Relaxed structures from a DFT study of these cases:
- Mo(C6H6)2 adsorbed on β-Si3N4(0001) with 6.0 OH and 6.0 NH per nm²
- the reaction O-H* + Mo(C6H6)2 → O-Mo(C6H6)(C6H6·H)* on β-Si3N4(0001) with 6.0 OH and 6.0 NH per nm²
- the reaction N-H* + Mo(C6H6)2 → N-Mo(C6H6)(C6H6·H)* on β-Si3N4(0001) with 6.0 OH and 6.0 NH per nm²
- the reaction Mo(C6H6)2 → Mo(C6H6)* + C6H6 on β-Si3N4(0001) with 6.0 OH and 6.0 NH per nm²

They can include metastable forms and reference structures, such as a clean host or a free molecule. Learned potentials proposed many of the starting structures, and made any amorphous part.

A slab (C12H48MoN60O9Si45), relaxed in r2SCAN+rVV10 with the first 60 atoms held:
175
Lattice="13.1581 0 0 -6.5791 11.3953 0 0 0 30" pbc="T T F"
H 10.907 0.976 6
H 6.859 1.361 6
H 1.971 1.461 6
H 4.328 4.775 6
H 0.28 5.159 6
H 8.55 5.26 6
H -2.251 8.573 6
H 6.859 8.958 6
H 1.971 9.058 6
H 4.546 1.866 6.36
H -0.657 2.727 6.36
H 9.268 3.005 6.359
H -2.033 5.664 6.36
H 5.922 6.525 6.36
H 2.69 6.803 6.359
H 4.546 9.463 6.36
H -0.657 10.323 6.36
H -3.89 10.602 6.359
N 8.772 0 7.197
Si 10.487 0.212 7.197
Si 7.731 1.378 7.197
Si 1.52 2.207 7.197
N -0.203 2.392 7.197
N 4.609 2.426 7.197
N 8.752 2.779 7.197
N 2.193 3.798 7.197
Si 3.908 4.011 7.197
Si 1.152 5.177 7.197
Si 8.099 6.006 7.197
N -1.97 6.225 7.197
N 6.376 6.19 7.197
N 2.173 6.577 7.197
N -4.386 7.597 7.197
Si -2.672 7.809 7.197
Si 7.731 8.975 7.197
Si 1.52 9.804 7.197
N -0.203 9.989 7.197
N 4.609 10.023 7.197
N -4.406 10.375 7.197
N 4.386 0 8.649
N 10.985 1.02 8.649
N 1.97 1.372 8.649
N 6.782 1.406 8.649
Si 5.059 1.591 8.649
Si -1.152 2.42 8.649
Si 9.251 3.586 8.649
N -2.193 3.798 8.649
N 4.406 4.818 8.649
N 0.203 5.205 8.649
N 8.549 5.171 8.649
Si -1.52 5.39 8.649
Si 5.427 6.218 8.649
Si 2.672 7.384 8.649
N 4.386 7.597 8.649
N -2.173 8.617 8.649
N 1.97 8.969 8.649
N 6.782 9.003 8.649
Si 5.059 9.188 8.649
Si -1.152 10.017 8.649
Si -3.908 11.183 8.649
N 8.772 0.005 10.116
Si 10.492 0.201 10.096
Si 7.739 1.394 10.095
Si 1.506 2.207 10.099
N -0.221 2.393 10.099
N 4.611 2.407 10.099
N 8.763 2.794 10.101
N 2.195 3.795 10.116
Si 3.914 3.998 10.101
Si 1.159 5.182 10.096
Si 8.08 6.009 10.099
N -1.965 6.207 10.101
N 6.355 6.197 10.102
N 2.179 6.589 10.099
N -4.386 7.597 10.122
Si -2.665 7.795 10.098
Si 7.739 8.987 10.098
Si 1.511 9.809 10.099
N -0.217 9.992 10.104
N 4.614 10.009 10.097
N -4.389 10.384 10.099
N 10.992 1.001 11.545
N 1.944 1.368 11.547
N 6.794 1.433 11.544
N 0.212 5.182 11.536
N 6.796 9.026 11.548
Si 5.072 1.59 11.564
Si -1.163 2.408 11.563
Si 9.242 3.61 11.563
N 4.415 4.793 11.553
N 8.519 5.178 11.551
Si -1.499 5.383 11.563
Si 5.405 6.207 11.568
Si 2.653 7.397 11.567
N -2.159 8.592 11.55
N 1.964 8.988 11.552
Si 5.074 9.183 11.559
Si -1.155 9.998 11.57
Si -3.909 11.196 11.562
N 10.961 3.798 11.667
N 4.378 7.6 11.66
N -2.186 11.391 11.671
N 2.121 6.519 12.923
Si 10.468 0.229 13.007
Si 7.726 1.372 13.004
Si 1.535 2.204 13.016
N -0.171 2.402 12.973
N 4.564 2.447 12.969
N 8.75 2.746 12.972
Si 3.882 4.033 13.027
Si 1.145 5.139 13.006
Si 8.109 6.017 13.019
N -2.007 6.247 12.968
N 6.407 6.22 12.971
Si -2.692 7.818 13.014
Si 7.727 8.956 13.015
Si 1.555 9.81 13.016
N -0.157 10.005 12.992
N 4.57 10.049 12.966
N -4.398 10.326 12.967
N 8.766 0.016 13.131
N 2.189 3.781 13.139
N 8.769 7.598 13.15
H 4.087 1.827 13.623
H 9.522 2.648 13.632
H -0.465 3.124 13.632
H -2.452 5.625 13.641
H 6.092 6.921 13.641
H 4.09 9.425 13.616
H -3.625 10.225 13.625
H -0.449 10.75 13.627
H 2.558 6.824 13.784
H 1.874 0.418 14.23
H 5.999 1.954 14.208
H 8.443 4.241 14.25
H -1.331 9.051 14.195
H 6.005 9.562 14.205
O 10.915 1.086 14.324
O 6.74 1.329 14.309
O 2.058 1.368 14.318
H 11.831 1.401 14.254
O 4.355 4.857 14.349
O 0.174 5.06 14.318
H 5.266 5.179 14.269
O 8.632 5.19 14.326
H -0.52 5.734 14.314
O -2.236 8.708 14.308
O 2.176 8.944 14.252
O 6.741 8.935 14.317
H 0.12 7.733 15.247
H 1.904 9.13 15.182
H 1.85 11.383 15.655
H 2.23 6.712 16.104
C 0.278 7.652 16.316
H 3.885 10.206 16.496
C 1.912 11.088 16.693
C 1.479 7.074 16.797
H -1.63 8.54 16.834
H 6.539 0.487 17.187
C -0.714 8.105 17.215
C 3.072 10.434 17.175
C 0.846 11.393 17.57
Mo 1.259 9.143 17.776
C 1.688 6.942 18.188
C 3.176 10.096 18.545
H 2.603 6.499 18.56
C -0.503 7.974 18.608
H 4.058 9.589 18.916
C 0.953 11.066 18.943
C 0.694 7.389 19.092
H -1.252 8.326 19.306
C 2.12 10.426 19.43
H 0.138 11.291 19.62
H 0.859 7.304 20.159
H 2.19 10.158 20.478

A slab (C12H48MoN60O9Si45), relaxed in r2SCAN+rVV10 with the first 60 atoms held:
175
Lattice="13.1581 0 0 -6.5791 11.3953 0 0 0 30" pbc="T T F"
H 10.907 0.976 6
H 6.859 1.361 6
H 1.971 1.461 6
H 4.328 4.775 6
H 0.28 5.159 6
H 8.55 5.26 6
H -2.251 8.573 6
H 6.859 8.958 6
H 1.971 9.058 6
H 4.546 1.866 6.36
H -0.657 2.727 6.36
H 9.268 3.005 6.359
H -2.033 5.664 6.36
H 5.922 6.525 6.36
H 2.69 6.803 6.359
H 4.546 9.463 6.36
H -0.657 10.323 6.36
H -3.89 10.602 6.359
N 8.772 0 7.197
Si 10.487 0.212 7.197
Si 7.731 1.378 7.197
Si 1.52 2.207 7.197
N -0.203 2.392 7.197
N 4.609 2.426 7.197
N 8.752 2.779 7.197
N 2.193 3.798 7.197
Si 3.908 4.011 7.197
Si 1.152 5.177 7.197
Si 8.099 6.006 7.197
N -1.97 6.225 7.197
N 6.376 6.19 7.197
N 2.173 6.577 7.197
N -4.386 7.597 7.197
Si -2.672 7.809 7.197
Si 7.731 8.975 7.197
Si 1.52 9.804 7.197
N -0.203 9.989 7.197
N 4.609 10.023 7.197
N -4.406 10.375 7.197
N 4.386 0 8.649
N 10.985 1.02 8.649
N 1.97 1.372 8.649
N 6.782 1.406 8.649
Si 5.059 1.591 8.649
Si -1.152 2.42 8.649
Si 9.251 3.586 8.649
N -2.193 3.798 8.649
N 4.406 4.818 8.649
N 0.203 5.205 8.649
N 8.549 5.171 8.649
Si -1.52 5.39 8.649
Si 5.427 6.218 8.649
Si 2.672 7.384 8.649
N 4.386 7.597 8.649
N -2.173 8.617 8.649
N 1.97 8.969 8.649
N 6.782 9.003 8.649
Si 5.059 9.188 8.649
Si -1.152 10.017 8.649
Si -3.908 11.183 8.649
N 8.772 0 10.119
Si 10.492 0.199 10.098
Si 7.74 1.391 10.099
Si 1.503 2.209 10.098
N -0.222 2.398 10.102
N 4.614 2.408 10.101
N 8.765 2.793 10.102
N 2.192 3.798 10.12
Si 3.913 3.996 10.098
Si 1.16 5.189 10.098
Si 8.084 6.008 10.099
N -1.966 6.206 10.101
N 6.358 6.195 10.1
N 2.186 6.589 10.099
N -4.386 7.598 10.117
Si -2.665 7.795 10.098
Si 7.74 8.988 10.097
Si 1.504 9.807 10.098
N -0.221 9.994 10.1
N 4.612 10.005 10.098
N -4.392 10.388 10.1
N 10.996 0.993 11.549
N 1.944 1.376 11.547
N 6.8 1.424 11.55
N 4.415 4.792 11.549
N 0.219 5.227 11.549
N -2.162 8.591 11.55
N 1.942 8.972 11.548
N 6.799 9.028 11.547
Si 5.08 1.587 11.565
Si -1.166 2.405 11.568
Si 9.24 3.606 11.569
N 8.522 5.178 11.552
Si -1.503 5.385 11.567
Si 5.413 6.202 11.562
Si 2.666 7.403 11.561
Si 5.079 9.182 11.56
Si -1.164 10.001 11.564
Si -3.913 11.202 11.563
N 4.387 0 11.664
N 10.963 3.798 11.668
N 4.386 7.596 11.658
Si 10.471 0.217 13.012
Si 7.733 1.358 13.017
Si 1.538 2.216 13.014
N -0.165 2.415 12.971
N 4.571 2.445 12.97
N 8.748 2.735 12.968
Si 3.892 4.02 13.017
Si 1.154 5.158 13.014
Si 8.11 6.02 13.016
N -2.012 6.242 12.974
N 6.407 6.219 12.968
N 2.183 6.53 12.966
Si -2.691 7.819 13.017
Si 7.73 8.96 13.015
Si 1.536 9.812 13.016
N -0.167 10.014 12.971
N 4.566 10.035 12.965
N -4.401 10.334 12.97
N 2.194 3.797 13.148
N -4.388 7.602 13.133
N 2.194 11.392 13.142
H 4.114 1.824 13.638
H -2.477 5.626 13.642
H 2.952 6.44 13.629
H 6.101 6.929 13.633
H 4.1 9.415 13.628
H -3.63 10.237 13.631
H -0.472 10.726 13.634
H 9.49 2.689 13.665
H -0.476 3.105 13.654
H 1.881 0.435 14.241
H -0.56 5.76 14.226
H 1.869 8.033 14.248
H 6.017 9.556 14.238
O 10.922 1.061 14.329
O 6.757 1.307 14.326
O 2.066 1.386 14.316
H 11.84 1.37 14.316
H 6.04 1.958 14.276
O 4.343 4.889 14.323
O 0.177 5.133 14.318
H 5.261 5.196 14.26
O 8.635 5.241 14.343
O -2.236 8.688 14.321
O 6.748 8.922 14.318
H -1.318 8.996 14.251
O 2.061 8.982 14.319
H 8.425 4.3 14.396
H 10.98 3.694 15.081
C 10.676 3.801 16.119
H 9.655 1.883 16.199
H 1.228 3.056 16.249
H 0.07 0.845 16.433
H -1.523 5.742 16.37
C 9.916 2.78 16.746
C -2.111 4.962 16.842
C 0.789 2.75 17.19
C 0.127 1.502 17.294
Mo -1.335 3.135 17.942
C 9.555 2.911 18.108
H 1.355 4.567 18.231
C -2.479 5.09 18.202
C 0.864 3.604 18.316
C -0.459 1.106 18.521
H 12.183 0.156 18.595
H 8.999 2.12 18.597
C 9.942 4.061 18.839
H -2.176 5.966 18.763
C 0.282 3.21 19.546
C -0.379 1.96 19.648
H 9.68 4.152 19.886
H 0.333 3.867 20.405
H -0.836 1.664 20.585

A slab (C12H48MoN60O9Si45), relaxed in r2SCAN+rVV10 with the first 60 atoms held:
175
Lattice="13.1581 0 0 -6.5791 11.3953 0 0 0 30" pbc="T T F"
H 10.907 0.976 6
H 6.859 1.361 6
H 1.971 1.461 6
H 4.328 4.775 6
H 0.28 5.159 6
H 8.55 5.26 6
H -2.251 8.573 6
H 6.859 8.958 6
H 1.971 9.058 6
H 4.546 1.866 6.36
H -0.657 2.727 6.36
H 9.268 3.005 6.359
H -2.033 5.664 6.36
H 5.922 6.525 6.36
H 2.69 6.803 6.359
H 4.546 9.463 6.36
H -0.657 10.323 6.36
H -3.89 10.602 6.359
N 8.772 0 7.197
Si 10.487 0.212 7.197
Si 7.731 1.378 7.197
Si 1.52 2.207 7.197
N -0.203 2.392 7.197
N 4.609 2.426 7.197
N 8.752 2.779 7.197
N 2.193 3.798 7.197
Si 3.908 4.011 7.197
Si 1.152 5.177 7.197
Si 8.099 6.006 7.197
N -1.97 6.225 7.197
N 6.376 6.19 7.197
N 2.173 6.577 7.197
N -4.386 7.597 7.197
Si -2.672 7.809 7.197
Si 7.731 8.975 7.197
Si 1.52 9.804 7.197
N -0.203 9.989 7.197
N 4.609 10.023 7.197
N -4.406 10.375 7.197
N 4.386 0 8.649
N 10.985 1.02 8.649
N 1.97 1.372 8.649
N 6.782 1.406 8.649
Si 5.059 1.591 8.649
Si -1.152 2.42 8.649
Si 9.251 3.586 8.649
N -2.193 3.798 8.649
N 4.406 4.818 8.649
N 0.203 5.205 8.649
N 8.549 5.171 8.649
Si -1.52 5.39 8.649
Si 5.427 6.218 8.649
Si 2.672 7.384 8.649
N 4.386 7.597 8.649
N -2.173 8.617 8.649
N 1.97 8.969 8.649
N 6.782 9.003 8.649
Si 5.059 9.188 8.649
Si -1.152 10.017 8.649
Si -3.908 11.183 8.649
N 8.773 0.004 10.118
Si 10.493 0.199 10.099
Si 7.738 1.391 10.102
Si 1.504 2.21 10.097
N -0.221 2.4 10.099
N 4.613 2.406 10.102
N 8.765 2.791 10.098
N 2.193 3.799 10.122
Si 3.915 3.993 10.099
Si 1.161 5.191 10.098
Si 8.081 6.005 10.098
N -1.967 6.21 10.1
N 6.356 6.192 10.101
N 2.187 6.591 10.1
N 8.768 7.595 10.12
Si -2.671 7.798 10.097
Si 7.738 8.987 10.098
Si 1.51 9.808 10.098
N -0.218 9.99 10.1
N 4.618 10.007 10.1
N -4.398 10.388 10.098
N 11.002 0.994 11.55
N 1.938 1.375 11.55
N 0.219 5.23 11.55
N 8.518 5.171 11.55
N -2.184 8.597 11.549
N 1.982 8.99 11.541
N 6.799 1.429 11.555
Si 5.079 1.577 11.566
Si -1.166 2.408 11.56
Si 9.243 3.6 11.562
N 4.416 4.788 11.553
Si -1.502 5.387 11.561
Si 5.412 6.199 11.564
Si 2.668 7.41 11.561
N 6.799 9.024 11.552
Si 5.077 9.184 11.563
Si -1.159 9.997 11.568
Si -3.914 11.201 11.558
N -2.194 3.801 11.659
N 4.39 7.594 11.664
N -2.197 11.389 11.653
N -0.139 9.991 12.925
Si 10.476 0.224 13.019
Si 7.725 1.348 13.029
Si 1.531 2.221 13.013
N -0.171 2.431 12.967
N 4.56 2.435 12.97
N 8.764 2.725 12.963
Si 3.889 4.014 13.019
Si 1.153 5.165 13.015
Si 8.107 6.008 13.015
N -2.02 6.239 12.971
N 6.405 6.21 12.975
N 2.18 6.536 12.964
Si -2.694 7.817 13.004
Si 7.73 8.957 13.017
Si 1.539 9.817 13.013
N 4.576 10.04 12.975
N -4.402 10.333 12.97
N 8.783 0.001 13.153
N 2.189 3.801 13.152
N 8.762 7.589 13.15
H 4.104 1.807 13.631
H 9.536 2.631 13.622
H -0.473 3.152 13.622
H -2.502 5.612 13.615
H 2.943 6.459 13.635
H 6.103 6.931 13.63
H 4.093 9.42 13.627
H -3.621 10.245 13.621
H -0.626 10.14 13.802
H 1.889 0.424 14.197
H 11.861 1.414 14.221
H 6.028 1.992 14.235
H 8.458 4.222 14.227
H 5.268 5.193 14.235
H -0.563 5.775 14.215
O -2.18 8.741 14.242
H 6.014 9.554 14.227
O 10.949 1.091 14.32
O 2.037 1.379 14.317
O 4.354 4.876 14.325
O 0.166 5.139 14.317
O 8.633 5.174 14.319
H 1.827 8.052 14.271
O 6.752 8.928 14.326
O 2.056 8.993 14.328
O 6.775 1.383 14.35
H -2.539 8.612 15.132
H 4.103 0.89 15.982
C -2.417 11.265 16.343
H -4.579 10.996 16.39
H -0.25 11.241 16.442
C -3.615 10.537 16.578
C -1.157 10.675 16.62
C -3.55 9.208 17.082
C -1.089 9.358 17.141
H -4.461 8.65 17.258
C -2.283 8.621 17.369
H -0.126 8.911 17.357
H -2.234 7.615 17.769
Mo -2.431 10.575 18.501
H 3.944 2.152 19.209
H 1.849 0.858 19.627
C 3.999 1.156 19.631
H 6.167 1.132 19.725
C 2.812 0.423 19.871
C 5.258 0.578 19.923
C -3.697 10.506 20.399
C -1.25 10.663 20.456
H -4.605 9.941 20.57
C -2.437 9.928 20.693
H -0.286 10.214 20.662
H -2.382 8.921 21.088

A slab (C12H48MoN60O9Si45), relaxed in r2SCAN+rVV10 with the first 60 atoms held:
175
Lattice="13.1581 0 0 -6.5791 11.3953 0 0 0 30" pbc="T T F"
H 10.907 0.976 6
H 6.859 1.361 6
H 1.971 1.461 6
H 4.328 4.775 6
H 0.28 5.159 6
H 8.55 5.26 6
H -2.251 8.573 6
H 6.859 8.958 6
H 1.971 9.058 6
H 4.546 1.866 6.36
H -0.657 2.727 6.36
H 9.268 3.005 6.359
H -2.033 5.664 6.36
H 5.922 6.525 6.36
H 2.69 6.803 6.359
H 4.546 9.463 6.36
H -0.657 10.323 6.36
H -3.89 10.602 6.359
N 8.772 0 7.197
Si 10.487 0.212 7.197
Si 7.731 1.378 7.197
Si 1.52 2.207 7.197
N -0.203 2.392 7.197
N 4.609 2.426 7.197
N 8.752 2.779 7.197
N 2.193 3.798 7.197
Si 3.908 4.011 7.197
Si 1.152 5.177 7.197
Si 8.099 6.006 7.197
N -1.97 6.225 7.197
N 6.376 6.19 7.197
N 2.173 6.577 7.197
N -4.386 7.597 7.197
Si -2.672 7.809 7.197
Si 7.731 8.975 7.197
Si 1.52 9.804 7.197
N -0.203 9.989 7.197
N 4.609 10.023 7.197
N -4.406 10.375 7.197
N 4.386 0 8.649
N 10.985 1.02 8.649
N 1.97 1.372 8.649
N 6.782 1.406 8.649
Si 5.059 1.591 8.649
Si -1.152 2.42 8.649
Si 9.251 3.586 8.649
N -2.193 3.798 8.649
N 4.406 4.818 8.649
N 0.203 5.205 8.649
N 8.549 5.171 8.649
Si -1.52 5.39 8.649
Si 5.427 6.218 8.649
Si 2.672 7.384 8.649
N 4.386 7.597 8.649
N -2.173 8.617 8.649
N 1.97 8.969 8.649
N 6.782 9.003 8.649
Si 5.059 9.188 8.649
Si -1.152 10.017 8.649
Si -3.908 11.183 8.649
Si 10.492 0.198 10.095
Si 7.741 1.388 10.098
Si 1.503 2.208 10.098
N -0.221 2.4 10.099
N 4.614 2.409 10.098
N 8.764 2.792 10.1
N 2.192 3.797 10.123
Si 3.913 3.997 10.098
Si 1.16 5.189 10.1
Si 8.083 6.009 10.098
N -1.964 6.209 10.101
N 6.357 6.197 10.101
N 2.187 6.588 10.1
N -4.386 7.598 10.118
Si -2.666 7.797 10.099
Si 7.739 8.988 10.099
Si 1.505 9.806 10.098
N -0.221 9.994 10.101
N 4.614 10.005 10.101
N -4.392 10.388 10.102
N 2.194 11.394 10.113
N 10.997 0.998 11.541
N 6.801 1.421 11.549
N 4.407 4.8 11.546
N 8.522 5.177 11.548
N 1.943 8.971 11.546
N 6.799 9.027 11.55
N 1.937 1.373 11.553
Si 5.083 1.59 11.562
Si -1.168 2.409 11.56
Si 9.239 3.606 11.565
N 0.22 5.225 11.552
Si -1.501 5.387 11.565
Si 5.413 6.206 11.565
Si 2.664 7.402 11.565
N -2.166 8.595 11.55
Si 5.078 9.188 11.567
Si -1.162 10.002 11.568
Si -3.91 11.2 11.564
N 4.388 0.001 11.668
N 10.961 3.801 11.663
N 4.386 7.6 11.668
N 4.573 2.458 12.948
Si 10.466 0.229 13.006
Si 7.731 1.359 13.016
Si 1.53 2.224 13.012
N -0.171 2.431 12.966
N 8.746 2.741 12.972
Si 3.89 4.022 13.012
Si 1.149 5.158 13.023
Si 8.116 6.017 13.015
N -2.009 6.245 12.972
N 6.412 6.214 12.97
N 2.176 6.53 12.97
Si -2.688 7.82 13.016
Si 7.727 8.953 13.019
Si 1.539 9.815 13.013
N -0.165 10.007 12.973
N 4.577 10.052 12.975
N -4.406 10.335 12.979
N -4.386 7.599 13.137
N 2.196 11.394 13.113
N 2.191 3.797 13.161
H 9.514 2.646 13.637
H -0.477 3.145 13.626
H -2.475 5.626 13.635
H 2.94 6.449 13.64
H 6.105 6.923 13.636
H 4.106 9.435 13.638
H -3.637 10.223 13.643
H 4.209 1.833 13.662
H -0.469 10.706 13.652
H 1.868 0.367 14.084
H 11.817 1.429 14.245
O 10.897 1.125 14.299
O 2.019 1.317 14.289
H 8.453 4.248 14.264
O 4.343 4.889 14.32
O 0.168 5.116 14.326
H 5.263 5.193 14.256
O 8.647 5.196 14.321
H -0.556 5.759 14.26
H 1.869 8.053 14.278
O -2.25 8.688 14.326
O 6.745 8.891 14.319
H -1.33 8.992 14.292
O 2.079 8.998 14.318
H 6.021 9.534 14.263
O 6.812 1.251 14.352
H 6.156 1.93 14.54
H 4.304 0.156 14.939
H 4.244 2.677 15.603
H 6.158 11.339 15.621
C 4.25 0.488 15.972
H -0.438 2.388 16.152
C 4.232 1.869 16.325
C 0.049 0.296 16.53
Mo 2.205 0.996 16.742
C 0.039 1.688 16.829
H -2.623 9.913 16.774
C -2.508 10.958 17.034
H 7.403 9.733 17.057
C -5.786 10.781 17.318
C 4.022 2.137 17.706
C 0.765 2.193 17.932
H 3.866 3.17 17.994
H 0.782 3.253 18.137
C -1.918 11.312 18.335
C -5.128 11.278 18.497
C 4.64 1.215 18.673
C 1.434 1.258 18.799
H -1.44 10.552 18.942
H -4.541 10.61 19.113
H 2.01 1.618 19.642
H 5.099 1.598 19.577

A slab (C12H48MoN60O9Si45), relaxed in r2SCAN+rVV10 with the first 60 atoms held:
175
Lattice="13.1581 0 0 -6.5791 11.3953 0 0 0 30" pbc="T T F"
H 10.907 0.976 6
H 6.859 1.361 6
H 1.971 1.461 6
H 4.328 4.775 6
H 0.28 5.159 6
H 8.55 5.26 6
H -2.251 8.573 6
H 6.859 8.958 6
H 1.971 9.058 6
H 4.546 1.866 6.36
H -0.657 2.727 6.36
H 9.268 3.005 6.359
H -2.033 5.664 6.36
H 5.922 6.525 6.36
H 2.69 6.803 6.359
H 4.546 9.463 6.36
H -0.657 10.323 6.36
H -3.89 10.602 6.359
N 8.772 0 7.197
Si 10.487 0.212 7.197
Si 7.731 1.378 7.197
Si 1.52 2.207 7.197
N -0.203 2.392 7.197
N 4.609 2.426 7.197
N 8.752 2.779 7.197
N 2.193 3.798 7.197
Si 3.908 4.011 7.197
Si 1.152 5.177 7.197
Si 8.099 6.006 7.197
N -1.97 6.225 7.197
N 6.376 6.19 7.197
N 2.173 6.577 7.197
N -4.386 7.597 7.197
Si -2.672 7.809 7.197
Si 7.731 8.975 7.197
Si 1.52 9.804 7.197
N -0.203 9.989 7.197
N 4.609 10.023 7.197
N -4.406 10.375 7.197
N 4.386 0 8.649
N 10.985 1.02 8.649
N 1.97 1.372 8.649
N 6.782 1.406 8.649
Si 5.059 1.591 8.649
Si -1.152 2.42 8.649
Si 9.251 3.586 8.649
N -2.193 3.798 8.649
N 4.406 4.818 8.649
N 0.203 5.205 8.649
N 8.549 5.171 8.649
Si -1.52 5.39 8.649
Si 5.427 6.218 8.649
Si 2.672 7.384 8.649
N 4.386 7.597 8.649
N -2.173 8.617 8.649
N 1.97 8.969 8.649
N 6.782 9.003 8.649
Si 5.059 9.188 8.649
Si -1.152 10.017 8.649
Si -3.908 11.183 8.649
N 8.772 0.001 10.121
Si 10.493 0.2 10.098
Si 7.74 1.392 10.098
Si 1.504 2.209 10.098
N -0.222 2.398 10.101
N 4.613 2.408 10.1
N 8.766 2.792 10.102
N 2.193 3.798 10.117
Si 3.913 3.996 10.097
Si 1.161 5.188 10.099
Si 8.084 6.008 10.097
N -1.964 6.207 10.102
N 6.359 6.197 10.098
N 2.186 6.589 10.1
N -4.386 7.597 10.12
Si -2.665 7.795 10.099
Si 7.74 8.988 10.098
Si 1.504 9.807 10.098
N -0.222 9.994 10.101
N 4.613 10.006 10.099
N -4.393 10.388 10.1
N 10.996 0.995 11.549
N 1.941 1.375 11.549
N 6.799 1.426 11.549
N 4.419 4.792 11.547
N 8.52 5.174 11.549
N -2.167 8.593 11.55
N 1.942 8.974 11.549
N 6.798 9.027 11.548
Si 5.079 1.586 11.564
Si -1.164 2.407 11.566
Si 9.244 3.606 11.567
N 0.223 5.224 11.552
Si -1.497 5.388 11.569
Si 5.412 6.205 11.559
Si 2.664 7.405 11.562
Si 5.078 9.184 11.561
Si -1.166 10.001 11.565
Si -3.915 11.201 11.564
N 4.385 0 11.664
N -2.193 3.8 11.668
N 4.385 7.598 11.657
Si 10.468 0.22 13.013
Si 7.73 1.359 13.016
Si 1.538 2.219 13.017
N -0.167 2.42 12.974
N 4.573 2.443 12.971
N 8.753 2.734 12.97
Si 3.895 4.02 13.014
Si 1.159 5.16 13.017
Si 8.11 6.018 13.012
N 6.407 6.224 12.964
N -2.005 6.25 12.966
N 2.181 6.536 12.969
Si -2.69 7.818 13.016
Si 7.729 8.957 13.016
Si 1.534 9.813 13.017
N -0.169 10.013 12.971
N 4.563 10.038 12.966
N -4.403 10.332 12.97
N 8.77 -0.001 13.147
N 2.199 3.798 13.131
N 8.769 7.598 13.142
H 4.103 1.824 13.633
H -0.468 3.131 13.644
H 2.95 6.446 13.633
H 6.103 6.937 13.627
H 4.1 9.417 13.629
H -3.634 10.24 13.634
H -0.478 10.72 13.638
H 9.509 2.654 13.65
H -2.41 5.629 13.666
H 11.848 1.41 14.212
H 5.267 5.206 14.238
H 6.021 9.558 14.247
H 1.87 0.443 14.253
O 10.938 1.081 14.315
O 6.752 1.319 14.323
O 2.065 1.391 14.32
H 6.021 1.956 14.251
H 8.43 4.254 14.309
O 4.352 4.889 14.317
O 0.226 5.09 14.346
O 8.613 5.205 14.328
H 1.869 8.038 14.257
O -2.245 8.686 14.326
O 6.748 8.919 14.32
H -1.323 8.983 14.273
O 2.06 8.987 14.323
H -0.481 5.742 14.418
H 10.807 3.762 15.039
H -2.989 5.977 16.036
C -2.061 4.007 16.057
H -1.092 2.091 16.416
H 7.251 3.673 16.411
H 8.323 1.416 16.508
C -2.406 5.268 16.611
C -1.339 3.062 16.828
C 7.738 3.342 17.322
C 8.343 2.062 17.378
Mo 9.92 3.621 17.94
C -2.046 5.569 17.947
C -0.981 3.37 18.163
H 7.318 5.18 18.4
H -2.33 6.522 18.379
C 7.771 4.197 18.451
H 9.457 0.664 18.607
C 8.982 1.637 18.567
C -1.34 4.619 18.724
H -0.449 2.64 18.76
C 8.408 3.769 19.64
C 9.015 2.489 19.698
H -1.082 4.845 19.752
H 8.448 4.426 20.5
H 9.516 2.168 20.603
